Relaxed structures from a DFT study of interstitial N at the coincidence interface of Si-terminated NiSi2(111) with Ta-terminated WC-type TaN(0001)

They can include metastable forms and reference structures, such as a clean host or a free molecule. Learned potentials proposed many of the starting structures, and made any amorphous part.

A slab (N37Ni35Si70Ta48), relaxed in r2SCAN with the first 45 atoms held:
190
Lattice="9.52 3.2978 0 -7.616 6.5957 0 0 0 37.73" pbc="T T F"
N -1.901 5.497 13.609
N 4.792 1.668 13.718
N -0.963 2.733 13.705
N 0.956 4.913 13.718
N -4.764 6.067 13.705
N 5.685 6.612 13.718
N 0.023 7.691 13.705
N 0.003 0 13.788
N 1.926 2.192 13.76
N 6.664 3.868 13.76
N 3.811 4.398 13.818
N 2.843 7.133 13.76
Ta -2.244 3.912 15.079
Ta -0.357 5.992 15.079
Ta -3.102 6.586 15.079
Ta 6.405 2.235 15.177
Ta 0.641 3.232 15.177
Ta 4.386 7.726 15.177
Ta -1.255 1.158 15.26
Ta 3.573 2.709 15.299
Ta 5.392 5.036 15.299
Ta 2.468 5.448 15.299
Ta -5.982 7.107 15.26
Ta 1.534 8.226 15.26
Si 0.003 0 17.331
Si 5.538 3.339 17.341
Si 2.03 3.431 17.341
Si 3.864 6.423 17.341
Si -1.952 3.1 17.37
Si -3.952 6.74 17.37
Si 0.2 6.652 17.37
Ni -1.901 5.497 17.716
Ni 0.037 2.179 18.001
Ni -5.744 5.477 18.001
Ni 0.003 8.835 18.001
Ni 3.757 2.242 18.319
Ni 5.705 5.429 18.319
Ni 1.97 5.522 18.319
Si -3.797 4.417 18.76
Si -0.018 4.395 18.76
Si -1.888 7.679 18.76
Si 1.878 1.1 18.882
Si 7.633 4.373 18.882
Si 1.921 7.72 18.882
Si 3.811 4.398 19.055
Ta 1.588 0.551 6.509
Ta -1.267 1.099 6.509
Ta 6.35 2.201 6.506
Ta 3.493 2.751 6.511
Ta 0.638 3.298 6.506
Ta -2.219 3.847 6.5
Ta -5.076 4.398 6.506
Ta 5.396 4.947 6.511
Ta 2.543 5.497 6.511
Ta -0.313 6.048 6.5
Ta -3.172 6.598 6.5
Ta 1.59 8.246 6.509
N 0.003 0.001 7.983
N 4.762 1.654 7.977
N 1.908 2.199 7.982
N -0.948 2.747 7.976
N 6.666 3.85 7.982
N 3.811 4.398 7.986
N 0.958 4.946 7.977
N -1.901 5.498 7.968
N -4.76 6.048 7.976
N 5.712 6.595 7.977
N 2.858 7.145 7.982
N 0.004 7.698 7.976
Ta 1.588 0.551 9.402
Ta -1.267 1.099 9.402
Ta 6.35 2.202 9.396
Ta 3.494 2.751 9.406
Ta 0.639 3.297 9.396
Ta -2.22 3.846 9.383
Ta -5.077 4.397 9.397
Ta 5.395 4.947 9.406
Ta 2.543 5.496 9.406
Ta -0.312 6.047 9.383
Ta -3.172 6.599 9.383
Ta 1.59 8.246 9.402
N 4.764 1.659 10.845
N -0.948 2.742 10.843
N 0.962 4.942 10.845
N -1.901 5.497 10.819
N -4.764 6.049 10.843
N 5.706 6.593 10.845
N 0.008 7.7 10.843
N 0.003 0.001 10.862
N 1.912 2.198 10.859
N 6.666 3.853 10.858
N 3.811 4.398 10.869
N 2.855 7.143 10.859
Ta 1.588 0.554 12.315
Ta 6.357 2.21 12.296
Ta 3.499 2.755 12.328
Ta 0.643 3.287 12.296
Ta -2.226 3.841 12.256
Ta 8.251 4.394 12.315
Ta 5.39 4.949 12.328
Ta 2.543 5.489 12.328
Ta -0.304 6.044 12.256
Ta -3.174 6.607 12.256
Ta 4.433 7.697 12.296
Ta 1.593 8.245 12.315
Si -1.902 5.495 20.218
Si 0.004 2.195 20.357
Si -5.71 5.499 20.358
Si 0.005 8.797 20.358
Si 3.805 2.219 20.546
Si 1.932 5.494 20.545
Si 5.703 5.479 20.546
Ni -0.035 4.38 21.141
Ni -1.866 7.665 21.148
Ni 1.877 1.078 21.222
Ni -3.8 4.437 21.152
Ni 7.655 4.383 21.225
Ni 1.903 7.736 21.213
Ni 3.814 4.397 21.381
Si -1.914 3.306 21.972
Si 1.876 3.288 21.992
Si 5.742 3.272 21.992
Si -7.611 6.595 22.038
Si -3.792 6.605 21.972
Si 0.011 6.575 21.964
Si 3.813 6.63 21.994
Si -3.804 4.419 23.512
Si -0.011 4.385 23.498
Si -1.879 7.671 23.505
Si 1.896 7.718 23.543
Si 1.9 1.086 23.555
Si 3.818 4.399 23.636
Si 7.642 4.4 23.558
Ni -1.913 3.313 24.316
Ni 1.89 3.293 24.316
Ni 5.745 3.271 24.317
Ni -3.793 6.606 24.312
Ni 0.016 6.569 24.295
Ni 3.796 6.63 24.318
Ni 0.004 0.003 24.379
Si -0.005 2.212 25.113
Si 3.812 2.2 25.102
Si -5.697 5.511 25.13
Si -1.896 5.511 25.123
Si 1.903 5.49 25.125
Si 5.704 5.5 25.066
Si 0.011 8.76 25.111
Si 0.005 6.579 26.647
Si -1.896 3.325 26.66
Si 1.907 3.296 26.659
Si 5.724 3.282 26.654
Si -7.606 6.596 26.695
Si -3.8 6.6 26.66
Si 3.786 6.611 26.659
Ni 0.013 2.219 27.422
Ni 3.815 2.196 27.421
Ni 5.695 5.511 27.353
Ni 0.004 8.757 27.42
Ni -5.7 5.503 27.456
Ni -1.895 5.53 27.464
Ni 1.889 5.479 27.471
Si 7.615 4.391 28.11
Si 1.91 1.115 28.236
Si -3.79 4.399 28.231
Si 3.816 4.394 28.228
Si 1.903 7.689 28.243
Si -0.025 4.385 28.314
Si -1.9 7.725 28.318
Si 5.722 5.498 29.677
Si 0.03 2.206 29.812
Si 3.819 2.205 29.815
Si -5.685 5.466 29.819
Si 0.018 8.754 29.806
Si 1.887 5.446 29.861
Si -1.882 5.554 29.859
Ni 7.683 4.351 30.29
Ni 1.936 1.08 30.503
Ni -3.766 4.372 30.524
Ni 3.856 4.402 30.515
Ni 1.916 7.641 30.515
Ni -0.047 4.353 30.624
Ni -1.883 7.797 30.631
Si -3.774 6.596 31.249
Si 3.843 6.583 31.232
Si 1.951 9.852 31.184
Si 1.932 3.285 31.267
Si -0.009 6.587 31.301
Si -2.113 3.005 31.517
Si 5.847 3.615 31.503
N 7.012 4.731 32.208

A slab (N37Ni35Si70Ta48), relaxed in r2SCAN with the first 45 atoms held:
190
Lattice="9.52 3.2978 0 -7.616 6.5957 0 0 0 37.73" pbc="T T F"
N -1.901 5.497 13.609
N 4.792 1.668 13.718
N -0.963 2.733 13.705
N 0.956 4.913 13.718
N -4.764 6.067 13.705
N 5.685 6.612 13.718
N 0.023 7.691 13.705
N 0.003 0 13.788
N 1.926 2.192 13.76
N 6.664 3.868 13.76
N 3.811 4.398 13.818
N 2.843 7.133 13.76
Ta -2.244 3.912 15.079
Ta -0.357 5.992 15.079
Ta -3.102 6.586 15.079
Ta 6.405 2.235 15.177
Ta 0.641 3.232 15.177
Ta 4.386 7.726 15.177
Ta -1.255 1.158 15.26
Ta 3.573 2.709 15.299
Ta 5.392 5.036 15.299
Ta 2.468 5.448 15.299
Ta -5.982 7.107 15.26
Ta 1.534 8.226 15.26
Si 0.003 0 17.331
Si 5.538 3.339 17.341
Si 2.03 3.431 17.341
Si 3.864 6.423 17.341
Si -1.952 3.1 17.37
Si -3.952 6.74 17.37
Si 0.2 6.652 17.37
Ni -1.901 5.497 17.716
Ni 0.037 2.179 18.001
Ni -5.744 5.477 18.001
Ni 0.003 8.835 18.001
Ni 3.757 2.242 18.319
Ni 5.705 5.429 18.319
Ni 1.97 5.522 18.319
Si -3.797 4.417 18.76
Si -0.018 4.395 18.76
Si -1.888 7.679 18.76
Si 1.878 1.1 18.882
Si 7.633 4.373 18.882
Si 1.921 7.72 18.882
Si 3.811 4.398 19.055
Ta 1.588 0.552 6.509
Ta -1.267 1.099 6.509
Ta 6.35 2.201 6.506
Ta 3.493 2.751 6.511
Ta 0.638 3.298 6.506
Ta -2.22 3.847 6.5
Ta -5.076 4.398 6.506
Ta 5.396 4.947 6.511
Ta 2.543 5.497 6.511
Ta -0.313 6.048 6.5
Ta -3.172 6.598 6.5
Ta 1.59 8.246 6.509
N 0.003 0.001 7.983
N 4.762 1.654 7.977
N 1.908 2.199 7.982
N -0.948 2.747 7.976
N 6.666 3.85 7.982
N 3.811 4.398 7.986
N 0.958 4.946 7.977
N -1.901 5.498 7.968
N -4.76 6.048 7.976
N 5.712 6.595 7.977
N 2.858 7.145 7.982
N 0.004 7.698 7.976
Ta 1.588 0.551 9.402
Ta -1.267 1.099 9.402
Ta 6.35 2.202 9.396
Ta 3.494 2.751 9.406
Ta 0.639 3.297 9.396
Ta -2.22 3.846 9.383
Ta -5.077 4.397 9.397
Ta 5.395 4.947 9.406
Ta 2.543 5.496 9.406
Ta -0.312 6.047 9.383
Ta -3.172 6.599 9.383
Ta 1.59 8.246 9.402
N 4.764 1.659 10.845
N -0.948 2.742 10.843
N 0.962 4.942 10.845
N -1.901 5.497 10.819
N -4.764 6.049 10.843
N 5.706 6.593 10.845
N 0.008 7.701 10.843
N 0.003 0.001 10.862
N 1.912 2.198 10.859
N 6.666 3.853 10.858
N 3.811 4.398 10.869
N 2.855 7.143 10.859
Ta 1.588 0.554 12.315
Ta 6.357 2.21 12.296
Ta 3.499 2.755 12.328
Ta 0.643 3.287 12.296
Ta -2.226 3.841 12.256
Ta 8.251 4.394 12.315
Ta 5.39 4.949 12.328
Ta 2.543 5.489 12.328
Ta -0.304 6.044 12.256
Ta -3.173 6.607 12.256
Ta 4.433 7.697 12.296
Ta 1.593 8.245 12.315
Si -1.9 5.5 20.214
Si 0.002 2.201 20.358
Si -5.71 5.501 20.357
Si 0.007 8.796 20.356
Si 3.803 2.224 20.546
Si 1.932 5.494 20.547
Si 5.703 5.481 20.546
Ni -3.797 4.443 21.146
Ni -1.867 7.672 21.147
Ni 1.873 1.082 21.219
Ni -0.038 4.388 21.151
Ni 7.654 4.38 21.218
Ni 1.907 7.733 21.219
Ni 3.816 4.399 21.387
Si -1.917 3.302 21.966
Si 1.874 3.292 21.992
Si 5.744 3.276 22.001
Si -7.613 6.595 22.035
Si -3.793 6.612 21.965
Si 0.008 6.587 21.972
Si 3.821 6.632 21.996
Si 1.895 1.09 23.547
Si -3.798 4.427 23.502
Si -0.02 4.398 23.508
Si 7.641 4.394 23.547
Si -1.879 7.684 23.503
Si 1.904 7.713 23.548
Si 3.819 4.399 23.643
Ni -1.92 3.299 24.303
Ni 1.878 3.296 24.316
Ni 5.748 3.278 24.337
Ni -3.795 6.617 24.301
Ni 0.012 6.593 24.317
Ni 3.823 6.63 24.325
Ni -7.611 6.593 24.373
Si -0.016 2.204 25.106
Si 3.807 2.207 25.097
Si -5.693 5.515 25.121
Si -1.903 5.5 25.096
Si 1.913 5.503 25.098
Si 5.715 5.496 25.109
Si 0.015 8.782 25.145
Si -1.913 3.302 26.642
Si 1.893 3.303 26.648
Si -3.806 6.602 26.64
Si 5.728 3.291 26.677
Si -7.614 6.594 26.687
Si -0.002 6.609 26.661
Si 3.816 6.614 26.662
Ni -0.013 2.208 27.413
Ni 3.796 2.205 27.417
Ni -5.693 5.504 27.441
Ni -1.909 5.493 27.42
Ni 1.905 5.511 27.416
Ni 5.713 5.498 27.436
Ni 0.008 8.794 27.497
Si 1.888 1.101 28.225
Si -3.806 4.4 28.24
Si 0.001 4.402 28.2
Si 3.801 4.405 28.201
Si 7.614 4.399 28.242
Si -1.925 7.687 28.216
Si 1.918 7.705 28.247
Si -0.005 2.212 29.764
Si 3.793 2.198 29.795
Si -5.688 5.486 29.836
Si -1.908 5.49 29.795
Si 1.887 5.513 29.783
Si 5.71 5.489 29.812
Si -0.065 8.736 29.883
Ni 1.895 1.099 30.504
Ni -3.769 4.369 30.513
Ni -0.007 4.381 30.467
Ni 3.774 4.422 30.468
Ni 7.577 4.415 30.521
Ni 1.905 7.645 30.511
Ni -1.93 7.689 30.514
Si 1.901 3.318 31.171
Si 5.612 3.314 31.234
Si -0.038 6.512 31.231
Si -3.828 6.579 31.237
Si 3.806 6.616 31.241
N 0.969 9.317 31.171
Si -1.878 3.278 31.259
Si 0.084 0.573 31.873
